Relaxed structures: Al0.9375Ga0.0625As0.3125Sb0.6875/In0.0625Al0.9375As0.0625Sb0.9375 on GaSb(001)

Each layer is strained to the substrate's lattice, and an alloy is one quasirandom cell.

A superlattice of the two layers (Al45As11GaIn2Sb37), relaxed in r2SCAN:
96
Lattice="8.6394 0 0 0 8.6394 0 0 0 36.2991" pbc="T T T"
Al 4.316 0.034 0.707
Al 0.008 0.11 0.659
Al 0.1 4.221 0.788
Al 4.217 4.276 0.876
Sb 2.157 0.033 2.23
Sb 6.483 0.043 2.231
As 2.149 4.268 2.271
Sb 6.488 4.278 2.296
Al 2.231 6.38 3.633
Al 2.165 2.238 3.754
Al 6.384 6.503 3.753
Al 6.475 2.136 3.87
As 0.038 2.146 5.142
As 4.281 2.155 5.144
Sb 0.031 6.486 5.142
As 4.268 6.485 5.106
Al 4.302 4.319 6.438
Al 4.206 0.006 6.507
Al 0.005 4.207 6.526
Al 0.119 0.104 6.593
As 2.179 0.028 7.998
Sb 6.466 0.015 8.007
Sb 2.174 4.311 8.026
Sb 6.455 4.308 8.011
Al 2.158 6.608 9.437
Ga 2.182 2.067 9.467
Al 6.471 2.17 9.576
Al 6.485 6.474 9.558
Sb 0.051 2.159 11.075
Sb 4.279 2.151 11.058
Sb 0.046 6.488 11.073
Sb 4.278 6.493 11.055
Al 4.312 0.014 12.602
Al 4.183 4.309 12.602
Al 0.009 8.638 12.636
Al 0.144 4.328 12.665
Sb 6.443 4.313 14.045
As 2.206 4.311 14.119
Sb 2.182 0.012 14.174
Sb 6.459 0.02 14.163
Al 2.185 2.283 15.611
Al 2.289 6.36 15.562
Al 6.334 6.445 15.628
Al 6.458 2.212 15.679
As 0.017 2.288 16.92
Sb 0.009 6.363 16.946
As 4.303 2.194 17.022
As 4.294 6.448 17.082
Al 4.295 0.04 18.384
In 0.025 0.101 18.419
Al 4.316 4.282 18.439
Al 0 4.207 18.472
Sb 6.396 0.041 20.032
Sb 2.157 4.267 20.022
Sb 6.48 4.267 20.016
Sb 2.246 0.042 20.078
Al 2.164 6.462 21.528
Al 6.474 6.471 21.511
Al 2.083 2.168 21.668
Al 6.553 2.158 21.651
Sb 4.322 2.161 23.133
As 8.634 2.153 23.086
Sb 4.323 6.471 23.085
Sb 8.635 6.482 23.071
Al 8.638 0.099 24.549
Al 8.637 4.217 24.542
Al 4.322 4.324 24.645
Al 4.32 8.629 24.653
Sb 2.135 0.009 26.168
Sb 6.503 0.01 26.168
Sb 2.145 4.305 26.151
Sb 6.494 4.305 26.15
Al 2.176 2.164 27.733
Al 6.464 2.167 27.729
Al 2.16 6.47 27.716
Al 6.479 6.468 27.712
Sb 8.637 2.231 29.242
Sb 8.637 6.401 29.239
Sb 4.324 2.149 29.318
Sb 4.324 6.485 29.322
Al 4.333 0.015 30.922
Al 0.001 4.32 30.862
Al 4.322 4.3 30.89
In 8.624 8.631 30.894
Sb 2.141 4.299 32.436
Sb 6.502 4.299 32.441
Sb 2.224 0.018 32.539
Sb 6.415 0.016 32.591
Al 6.471 6.425 34.04
Al 2.172 6.451 34.001
Al 2.054 2.186 34.075
Al 6.594 2.211 34.112
Sb 4.306 2.215 35.518
As 0.023 2.199 35.558
Sb 0.02 6.449 35.563
Sb 4.302 6.421 35.59
